Relaxed structures: C2221 Y3TaO7(100) on Pnma YAlO3(100)

1 cell of Y3TaO7(100) on 2 of YAlO3(100), with [001] along [010]; the film is strained by −0.9% and −1.2% in the plane and +0.9% along its normal. The learned potential PET-MAD placed the film on the substrate, for up to three pairs of terminations. DFT then relaxed up to 6 Å on each side of the interface, with the rest of the substrate held and the rest of the film rigid, and the same atoms of each slab alone.

The interface (28 Al, 154 O, 10 Ta and 58 Y atoms), relaxed in r2SCAN+rVV10:
250
Lattice="0 7.3587 0 -10.336 0 0 0 0 50.4" pbc="T T F"
O -6.817 0.122 6.534
O -1.649 0.122 6.534
O -6.818 3.56 6.533
O -1.65 3.56 6.533
Y -7.61 5.521 7.187
Y -2.442 5.521 7.187
O -9.906 1.84 7.255
O -4.738 1.84 7.255
Al -5.29 0.093 7.536
Al -0.122 0.093 7.536
Al -5.291 3.587 7.535
Al -0.123 3.587 7.535
O -5.383 5.519 7.46
O -0.215 5.519 7.46
Y -7.716 1.843 7.614
Y -2.548 1.843 7.614
O -8.835 3.975 8.492
O -3.667 3.975 8.492
O -8.834 7.061 8.493
O -3.666 7.061 8.493
O -6.205 0.306 9.092
O -1.037 0.306 9.092
O -6.207 3.371 9.09
O -1.039 3.371 9.09
Y -10.219 5.519 9.802
Y -5.051 5.519 9.802
O -8.184 1.84 9.981
O -3.016 1.84 9.981
Al -7.756 0.017 10.091
Al -2.588 0.017 10.091
Al -7.756 3.662 10.092
Al -2.588 3.662 10.092
O -7.33 5.519 10.175
O -2.162 5.519 10.175
Y -5.219 1.84 10.419
Y -0.051 1.84 10.419
O -9.259 4.005 11.215
O -4.091 4.005 11.215
O -9.258 7.032 11.215
O -4.09 7.032 11.215
O -6.686 0.322 11.674
O -1.518 0.322 11.674
O -6.686 3.357 11.674
O -1.518 3.357 11.674
Y -7.813 5.519 12.496
Y -2.645 5.519 12.496
O -9.907 1.84 12.661
O -4.739 1.84 12.661
Al -5.168 0 12.772
Al 0 0 12.772
Al -5.168 3.679 12.772
Al 0 3.679 12.772
O -5.597 5.519 12.883
O -0.429 5.519 12.883
Y -7.691 1.84 13.048
Y -2.523 1.84 13.048
O -8.818 4.001 13.87
O -3.65 4.001 13.87
O -8.818 7.037 13.87
O -3.65 7.037 13.87
O -6.234 0.322 14.328
O -1.066 0.322 14.328
O -6.234 3.357 14.328
O -1.066 3.357 14.328
Y -10.275 5.519 15.15
Y -5.107 5.519 15.15
O -8.181 1.84 15.315
O -3.013 1.84 15.315
Al -7.752 0 15.426
Al -2.584 0 15.426
Al -7.752 3.679 15.426
Al -2.584 3.679 15.426
O -7.323 5.519 15.537
O -2.155 5.519 15.537
Y -5.229 1.84 15.703
Y -0.061 1.84 15.703
O -9.27 4.001 16.524
O -4.102 4.001 16.524
O -9.27 7.037 16.524
O -4.102 7.037 16.524
O -6.686 0.322 16.982
O -1.518 0.322 16.982
O -6.686 3.357 16.982
O -1.518 3.357 16.982
Y -7.813 5.519 17.804
Y -2.645 5.519 17.804
O -9.907 1.84 17.969
O -4.739 1.84 17.969
Al -5.168 0 18.08
Al 0 0 18.08
Al -5.168 3.679 18.08
Al 0 3.679 18.08
O -5.597 5.519 18.191
O -0.429 5.519 18.191
Y -7.691 1.84 18.357
Y -2.523 1.84 18.357
O -8.804 4.003 19.149
O -3.643 4.005 19.183
O -8.808 7.035 19.158
O -3.642 7.033 19.184
O -6.226 0.341 19.663
O -1.066 0.308 19.668
O -6.229 3.338 19.664
O -1.066 3.367 19.671
Y -10.299 5.521 20.374
Y -5.066 5.522 20.44
O -8.218 1.838 20.612
O -2.993 1.84 20.623
Al -7.743 0.028 20.737
Al -7.75 3.652 20.731
Al -2.599 0.021 20.8
Al -2.604 3.658 20.801
O -7.288 5.518 20.832
O -2.166 5.516 20.878
Y -0.113 1.832 21.035
Y -5.23 1.844 21.105
O -9.32 4.019 21.707
O -9.296 6.998 21.742
O -4.145 3.983 21.835
O -4.137 7.066 21.844
O -6.717 0.332 22.39
O -1.527 0.284 22.433
O -6.722 3.361 22.394
O -1.55 3.376 22.452
Y -7.645 5.523 23.02
Y -2.667 5.53 23.119
Al -10.252 3.711 23.203
Al -10.243 7.313 23.232
O -9.985 1.829 23.347
O -4.775 1.859 23.379
Al -5.14 0.011 23.481
Al -5.165 3.69 23.474
O -5.516 5.529 23.569
O -0.505 5.505 23.767
Y -7.738 1.839 24.043
O -8.812 3.925 24.25
O -8.809 7.096 24.324
Y -2.836 1.862 24.363
O -3.585 3.99 24.505
O -3.543 7.078 24.518
O -6.111 0.256 25.109
O -6.232 3.514 25.179
Y -9.398 5.469 25.627
Y -4.692 5.48 25.847
O -8.004 1.717 26.28
O -2.958 1.95 26.636
O -7.281 5.681 26.571
Ta -6.839 0.242 26.916
Ta -7.054 3.557 26.981
O -9.005 3.858 27.102
O -2.947 5.518 27.175
O -0.389 5.795 27.18
Y -1.741 0.096 27.535
O -0.471 1.794 27.476
Y -1.55 3.724 27.496
O -5.282 4.184 27.667
O -5.138 7.133 27.669
O -6.392 1.938 27.909
O -7.952 0.014 28.612
Y -4.379 1.978 28.556
Y -9.124 2.035 28.725
Y -9.176 5.493 28.91
O -7.581 3.878 28.992
Y -4.154 5.573 29.054
O -2.982 3.531 29.264
O -3.045 0.357 29.373
O -0.357 3.926 29.429
O -0.422 7.047 29.554
O -5.517 5.646 30.748
O -8.397 1.873 30.828
O -5.515 1.88 30.781
O -2.527 5.581 30.838
Y -6.992 0.121 30.891
Ta -1.729 0.059 30.874
O -1.188 1.901 30.94
Ta -1.744 3.742 30.88
O -8.292 5.675 30.987
Y -6.948 3.751 31.058
O -3.086 3.457 32.245
O -0.468 4.05 32.247
O -3.051 0.267 32.392
O -0.508 7.239 32.396
Y -9.715 1.971 32.606
Y -4.176 5.538 32.604
Y -4.543 1.868 32.868
Y -9.349 5.641 32.871
O -8.217 3.57 33.083
O -5.673 3.938 33.082
O -8.265 0.39 33.243
O -5.627 7.119 33.24
Y -1.779 0.074 34.409
Ta -6.944 0.074 34.611
O -6.229 1.915 34.618
O -3.207 1.925 34.618
O -0.428 1.907 34.619
Ta -6.944 3.754 34.623
O -7.662 5.594 34.615
O -3.129 5.598 34.62
O -0.351 5.581 34.619
Y -1.78 3.751 34.819
O -8.254 3.457 36.007
O -5.636 4.05 36.008
O -8.219 0.267 36.153
O -5.676 7.239 36.157
Y -4.547 1.971 36.367
Y -9.344 5.538 36.365
Y -9.711 1.868 36.629
Y -4.181 5.641 36.632
O -3.049 3.57 36.844
O -0.505 3.938 36.843
O -3.097 0.39 37.004
O -0.459 7.119 37.002
Y -6.947 0.074 38.17
Ta -1.776 0.074 38.372
O -8.375 1.925 38.379
O -5.596 1.907 38.38
O -1.061 1.915 38.379
Ta -1.776 3.754 38.384
O -8.297 5.598 38.381
O -5.519 5.581 38.38
O -2.494 5.594 38.376
Y -6.973 3.809 38.633
O -3.053 3.346 39.795
O -3.108 0.331 39.888
O -0.546 4.083 39.919
O -0.516 7.181 39.878
Y -9.638 2.002 40.147
Y -4.332 5.595 40.192
Y -4.692 1.858 40.318
O -5.928 7.223 40.319
O -8.259 3.659 40.521
O -5.698 3.927 40.639
Y -9.358 5.683 40.636
O -8.44 0.443 41.289
Y -1.966 0.055 41.823
Y -1.94 3.589 41.773
O -2.846 5.475 41.803
O -6.173 1.848 41.961
O -0.54 1.851 42.052
O -7.563 5.53 42.192
Ta -6.62 7.197 42.154
Ta -7.055 3.64 42.272
O -3.276 2.002 42.5
O -0.169 6.368 42.557
O -4.859 7.099 42.765
O -8.498 2.934 43.121
Y -9.34 0.826 43.225
O -5.789 3.718 43.675
Y -4.967 1.761 43.76
O -7.24 0.464 43.874

The strained slab of C2221 Y3TaO7(100) alone (70 O, 10 Ta and 30 Y atoms), relaxed in r2SCAN+rVV10:
110
Lattice="0 7.3587 0 -10.336 0 0 0 0 32" pbc="T T F"
O -6.687 4.159 6.758
O -8.039 0.002 6.922
Y -8.839 5.411 6.871
Y -4.538 4.5 7.352
O -5.338 6.578 7.484
O -9.024 3.373 7.894
O -3.37 2.74 7.986
O -0.183 5.685 8.192
O -6.307 1.835 8.386
Ta -6.79 7.294 8.359
Ta -7.251 3.493 8.489
O -2.961 5.532 8.543
O -7.658 5.509 8.696
Y -1.558 3.72 8.788
O -0.697 1.762 8.87
Y -1.575 7.253 8.874
O -5.428 4.118 9.315
Y -4.507 2.019 9.942
O -8.149 0.279 9.981
O -5.594 7.326 10.078
O -7.917 3.536 10.349
Y -9.183 5.568 10.315
Y -9.543 1.913 10.464
Y -4.201 5.664 10.45
O -2.969 0.406 10.678
O -2.996 3.497 10.695
O -0.409 4.03 10.745
O -0.451 7.027 10.858
Y -6.867 0.138 11.969
O -5.494 2.001 12.115
Ta -1.768 0.097 12.248
O -1.042 1.913 12.191
Ta -1.779 3.76 12.229
O -5.481 5.516 12.176
O -2.5 5.614 12.194
O -8.353 1.822 12.301
O -8.25 5.68 12.289
Y -6.947 3.754 12.425
O -3.085 3.459 13.612
O -0.467 4.053 13.614
O -3.049 0.27 13.759
O -0.507 7.241 13.762
Y -9.714 1.974 13.973
Y -4.174 5.541 13.97
Y -4.542 1.871 14.234
Y -9.347 5.643 14.238
O -5.672 3.94 14.449
O -8.216 3.573 14.45
O -8.264 0.393 14.61
O -5.626 7.122 14.607
Y -1.778 0.076 15.776
Ta -6.943 0.077 15.978
O -6.227 1.918 15.985
O -3.206 1.927 15.985
O -0.427 1.91 15.986
Ta -6.943 3.757 15.989
O -7.661 5.597 15.982
O -3.127 5.601 15.987
O -0.35 5.584 15.985
Y -1.779 3.754 16.186
O -8.253 3.459 17.373
O -5.635 4.053 17.375
O -8.217 0.27 17.52
O -5.675 7.241 17.524
Y -4.546 1.974 17.734
Y -9.342 5.541 17.732
Y -9.71 1.871 17.995
Y -4.179 5.643 17.999
O -3.048 3.573 18.211
O -0.504 3.94 18.21
O -3.096 0.393 18.37
O -0.458 7.122 18.368
Y -6.946 0.076 19.537
Ta -1.775 0.077 19.739
O -8.374 1.927 19.746
O -5.595 1.91 19.747
O -1.059 1.918 19.746
O -8.296 5.601 19.748
O -5.518 5.584 19.747
O -2.493 5.597 19.743
Ta -1.775 3.757 19.75
Y -6.972 3.811 20
O -3.052 3.349 21.161
O -0.515 7.184 21.244
O -3.106 0.334 21.255
O -0.545 4.086 21.286
Y -9.637 2.005 21.514
Y -4.331 5.597 21.559
Y -4.691 1.861 21.685
O -5.926 7.225 21.686
O -8.258 3.662 21.888
O -5.696 3.93 22.006
Y -9.356 5.685 22.003
O -8.438 0.445 22.656
Y -1.939 3.591 23.139
Y -1.964 0.057 23.19
O -2.845 5.478 23.17
O -6.172 1.851 23.327
O -0.539 1.854 23.419
Ta -6.619 7.2 23.521
Ta -7.054 3.642 23.639
O -7.561 5.532 23.558
O -3.275 2.005 23.867
O -0.168 6.371 23.924
O -4.857 7.102 24.132
O -8.497 2.936 24.488
Y -9.339 0.828 24.591
O -5.787 3.72 25.041
Y -4.965 1.764 25.127
O -7.239 0.467 25.241

The interface (28 Al, 154 O, 10 Ta and 58 Y atoms), relaxed in r2SCAN+rVV10:
250
Lattice="0 7.3587 0 -10.336 0 0 0 0 51.84" pbc="T T F"
O -6.818 3.56 6.549
O -1.65 3.56 6.549
O -6.817 0.122 6.551
O -1.649 0.122 6.551
Y -7.61 5.521 7.204
Y -2.442 5.521 7.204
O -9.906 1.84 7.271
O -4.738 1.84 7.271
O -5.383 5.519 7.476
O -0.215 5.519 7.476
Al -5.29 0.093 7.552
Al -0.122 0.093 7.552
Y -7.716 1.843 7.63
Y -2.548 1.843 7.63
Al -5.291 3.587 7.551
Al -0.123 3.587 7.551
O -8.835 3.975 8.509
O -3.667 3.975 8.509
O -8.834 7.061 8.51
O -3.666 7.061 8.51
O -6.205 0.306 9.108
O -1.037 0.306 9.108
O -6.207 3.371 9.106
O -1.039 3.371 9.106
Y -10.219 5.519 9.819
Y -5.051 5.519 9.819
O -8.184 1.84 9.998
O -3.016 1.84 9.998
Al -7.756 0.017 10.108
Al -2.588 0.017 10.108
Al -7.756 3.662 10.109
Al -2.588 3.662 10.109
O -7.33 5.519 10.192
O -2.162 5.519 10.192
Y -5.219 1.84 10.436
Y -0.051 1.84 10.436
O -9.259 4.005 11.231
O -4.091 4.005 11.231
O -9.258 7.032 11.232
O -4.09 7.032 11.232
O -6.686 0.322 11.691
O -1.518 0.322 11.691
O -6.686 3.357 11.691
O -1.518 3.357 11.691
Y -7.813 5.519 12.512
Y -2.645 5.519 12.512
O -9.907 1.84 12.677
O -4.739 1.84 12.677
Al -5.168 0 12.789
Al 0 0 12.789
Al -5.168 3.679 12.789
Al 0 3.679 12.789
O -5.597 5.519 12.9
O -0.429 5.519 12.9
Y -7.691 1.84 13.065
Y -2.523 1.84 13.065
O -8.818 4.001 13.886
O -3.65 4.001 13.886
O -8.818 7.037 13.886
O -3.65 7.037 13.886
O -6.234 0.322 14.345
O -1.066 0.322 14.345
O -6.234 3.357 14.345
O -1.066 3.357 14.345
Y -10.275 5.519 15.166
Y -5.107 5.519 15.166
O -8.181 1.84 15.331
O -3.013 1.84 15.331
Al -7.752 0 15.443
Al -2.584 0 15.443
Al -7.752 3.679 15.443
Al -2.584 3.679 15.443
O -7.323 5.519 15.554
O -2.155 5.519 15.554
Y -5.229 1.84 15.719
Y -0.061 1.84 15.719
O -9.27 4.001 16.541
O -4.102 4.001 16.541
O -9.27 7.037 16.541
O -4.102 7.037 16.541
O -6.686 0.322 16.999
O -1.518 0.322 16.999
O -6.686 3.357 16.999
O -1.518 3.357 16.999
Y -7.813 5.519 17.82
Y -2.645 5.519 17.82
O -9.907 1.84 17.985
O -4.739 1.84 17.985
Al -5.168 0 18.097
Al 0 0 18.097
Al -5.168 3.679 18.097
Al 0 3.679 18.097
O -5.597 5.519 18.208
O -0.429 5.519 18.208
Y -7.691 1.84 18.373
Y -2.523 1.84 18.373
O -8.803 3.997 19.167
O -3.638 4.005 19.188
O -8.807 7.04 19.174
O -3.638 7.032 19.185
O -6.229 0.338 19.678
O -1.061 0.307 19.692
O -6.228 3.342 19.677
O -1.062 3.371 19.687
Y -10.323 5.519 20.422
Y -5.079 5.515 20.424
O -3.007 1.839 20.641
Al -7.751 0.006 20.737
O -8.187 1.839 20.669
Al -7.75 3.676 20.74
Al -2.588 0.009 20.82
Al -2.584 3.668 20.818
O -7.3 5.522 20.844
O -2.179 5.519 20.928
Y -5.242 1.84 21.105
Y -0.128 1.84 21.092
O -9.292 4.004 21.744
O -4.154 3.966 21.791
O -9.281 7.027 21.77
O -4.167 7.073 21.778
O -6.711 0.285 22.429
O -1.522 0.332 22.44
O -1.518 3.343 22.424
O -6.699 3.392 22.412
Y -7.764 5.545 23.084
Al -10.256 3.771 23.243
Y -2.639 5.502 23.279
Al -10.255 7.262 23.258
Al -5.059 7.256 23.346
O -9.989 1.84 23.42
Al -5.052 3.767 23.357
O -4.99 1.832 23.512
O -5.645 5.512 23.616
O -0.455 5.514 23.558
Y -7.737 1.862 23.831
Y -2.801 1.811 24.313
O -8.746 3.94 24.291
O -3.589 3.845 24.389
O -8.794 7.131 24.404
O -3.601 7.148 24.37
O -7.651 1.998 26.036
Y -9.042 3.862 26.418
Y -9.353 0.334 26.461
O -2.604 1.581 26.55
O -0.045 2.29 26.701
O -0.086 5.587 26.717
Ta -1.539 2 27.975
O -8.072 7.314 28.042
Y -6.55 2.067 28.074
O -1.877 3.915 28.105
O -0.639 0.234 28.207
O -5.27 3.852 28.153
O -7.975 4.002 28.256
Ta -1.191 5.704 28.319
O -5.403 0.298 28.427
Y -6.452 5.736 28.57
O -2.856 6.117 29.064
O -2.657 1.872 29.566
O -0.06 2.26 29.685
Y -3.744 3.952 29.682
O -0.149 5.513 29.834
Y -9.247 0.258 29.942
Y -4.122 0.286 30.148
Y -8.905 3.811 30.253
O -7.678 1.791 30.402
O -5.164 5.511 30.452
O -7.77 5.963 30.469
O -5.056 2.429 30.683
Y -1.327 2.087 31.622
O -2.654 3.946 31.832
O -5.777 0.215 31.932
O -2.714 0.169 31.87
O -10.257 0.262 31.942
Ta -6.421 2.066 31.939
O -7.201 3.883 31.94
O -10.208 3.857 31.983
Ta -6.453 5.72 31.966
Y -1.272 5.731 32.147
O -5.134 5.436 33.334
O -7.752 6.029 33.336
O -7.712 1.859 33.484
O -5.169 2.246 33.481
Y -4.045 0.158 33.692
Y -8.841 3.95 33.695
Y -9.208 0.261 33.959
Y -3.677 3.847 33.956
O -0.003 5.549 34.172
O -2.547 5.917 34.171
O -2.593 1.739 34.329
O -10.291 2.37 34.331
Y -6.441 2.053 35.498
O -7.869 0.201 35.707
O -5.091 0.218 35.708
O -0.558 0.214 35.704
Ta -1.276 2.054 35.7
O -7.792 3.886 35.707
O -5.013 3.904 35.706
O -1.992 3.894 35.706
Ta -1.276 5.733 35.711
Y -6.44 5.731 35.908
O -10.302 5.436 37.095
O -2.584 6.029 37.097
O -2.544 1.859 37.245
O -0.001 2.246 37.242
Y -9.213 0.158 37.453
Y -3.673 3.95 37.456
Y -4.04 0.261 37.72
Y -8.845 3.847 37.717
O -5.171 5.549 37.933
O -7.715 5.917 37.932
O -7.761 1.739 38.09
O -5.123 2.37 38.092
Y -1.273 2.053 39.259
O -10.259 0.218 39.469
O -5.726 0.214 39.465
O -2.701 0.201 39.468
Ta -6.444 2.054 39.461
O -10.181 3.904 39.467
O -7.16 3.894 39.468
O -2.624 3.886 39.468
Ta -6.444 5.733 39.472
Y -1.31 5.702 39.714
O -5.071 5.353 40.726
O -7.758 1.852 40.963
O -5.14 2.253 40.963
O -7.663 6.006 41.026
Y -8.899 4.004 41.18
Y -4.066 0.102 41.28
Y -9.248 0.197 41.462
O -0.096 2.332 41.679
Y -3.746 3.836 41.702
O -0.013 5.58 41.676
O -2.586 5.821 41.661
O -2.736 1.674 42.27
Y -6.468 2.052 42.823
O -5.424 0.148 42.951
O -0.522 0.224 43.211
Ta -1.152 2.119 43.167
O -8.065 3.777 43.245
O -5.302 3.936 43.232
Ta -1.554 5.838 43.342
O -8.075 0.473 43.388
O -1.897 3.878 43.387
Y -6.568 5.749 43.359
O -2.828 6.566 44.296
O -0.189 5.526 44.787
Y -9.366 0.038 44.924
O -0.027 2.181 44.857
Y -9.07 4.053 45.044
O -7.833 5.798 45.295

The strained slab of C2221 Y3TaO7(100) alone (70 O, 10 Ta and 30 Y atoms), relaxed in r2SCAN+rVV10:
110
Lattice="0 7.3587 0 -10.336 0 0 0 0 33.6" pbc="T T F"
O -7.859 1.991 7.213
Y -9.093 3.733 7.459
Y -9.395 0.392 7.58
O -0.204 2.262 7.705
O -0.046 5.61 7.652
O -2.846 1.242 8.174
O -1.899 3.908 9.117
O -8.116 7.305 9.117
Ta -1.577 1.949 9.156
Y -6.615 2.035 9.155
O -0.545 0.209 9.297
O -5.351 3.849 9.273
O -8.116 4.002 9.271
Ta -1.182 5.681 9.33
O -5.474 0.271 9.548
Y -6.509 5.727 9.69
O -2.8 6.117 10.153
O -2.615 1.952 10.831
O -0.045 2.215 10.832
Y -3.757 3.963 10.782
O -0.152 5.463 10.844
Y -9.265 0.238 11.051
Y -4.1 0.31 11.2
Y -8.93 3.786 11.343
O -7.674 1.788 11.465
O -5.168 5.52 11.543
O -7.791 5.935 11.558
O -5.063 2.437 11.782
Y -1.342 2.087 12.766
O -2.674 3.963 12.948
O -2.74 0.147 12.963
O -10.271 0.237 13.042
O -5.793 0.211 13.013
Ta -6.426 2.06 13.026
O -7.213 3.877 13.03
O -10.219 3.874 13.071
Ta -6.457 5.714 13.061
Y -1.285 5.727 13.237
O -5.147 5.432 14.424
O -7.764 6.025 14.426
O -7.725 1.855 14.575
O -5.182 2.242 14.571
Y -4.057 0.154 14.783
Y -8.854 3.946 14.785
Y -9.22 0.257 15.05
Y -3.69 3.843 15.047
O -0.016 5.545 15.262
O -2.56 5.913 15.261
O -2.606 1.735 15.419
O -10.303 2.366 15.422
Y -6.453 2.049 16.588
O -7.882 0.197 16.798
O -5.104 0.214 16.799
O -0.57 0.21 16.794
Ta -1.288 2.05 16.79
O -7.805 3.882 16.798
O -5.026 3.9 16.797
O -2.004 3.89 16.797
Ta -1.289 5.729 16.802
Y -6.453 5.727 16.998
O -10.315 5.432 18.186
O -2.596 6.025 18.187
O -2.557 1.855 18.336
O -0.014 2.242 18.332
Y -9.225 0.154 18.544
Y -3.686 3.946 18.546
Y -4.052 0.257 18.811
Y -8.858 3.843 18.808
O -5.184 5.545 19.023
O -7.728 5.913 19.022
O -7.774 1.735 19.181
O -5.135 2.366 19.183
Y -1.285 2.049 20.349
O -10.272 0.214 20.56
O -5.739 0.21 20.555
O -2.714 0.197 20.559
Ta -6.456 2.05 20.551
O -10.194 3.9 20.558
O -7.172 3.89 20.558
O -2.637 3.882 20.559
Ta -6.457 5.729 20.563
Y -1.323 5.698 20.805
O -5.084 5.349 21.817
O -7.77 1.848 22.053
O -5.152 2.249 22.053
O -7.675 6.002 22.117
Y -8.911 4 22.271
Y -4.078 0.098 22.371
Y -9.261 0.193 22.552
O -0.109 2.328 22.77
Y -3.759 3.832 22.792
O -0.025 5.576 22.767
O -2.599 5.817 22.751
O -2.748 1.67 23.36
Y -6.48 2.048 23.914
O -5.437 0.144 24.041
O -0.534 0.22 24.302
Ta -1.165 2.115 24.258
O -8.078 3.773 24.335
O -5.315 3.932 24.323
Y -6.58 5.745 24.45
Ta -1.566 5.834 24.432
O -8.088 0.469 24.478
O -1.909 3.874 24.477
O -2.84 6.562 25.387
O -0.039 2.177 25.948
O -0.201 5.522 25.878
Y -9.379 0.034 26.014
Y -9.083 4.049 26.135
O -7.845 5.794 26.386
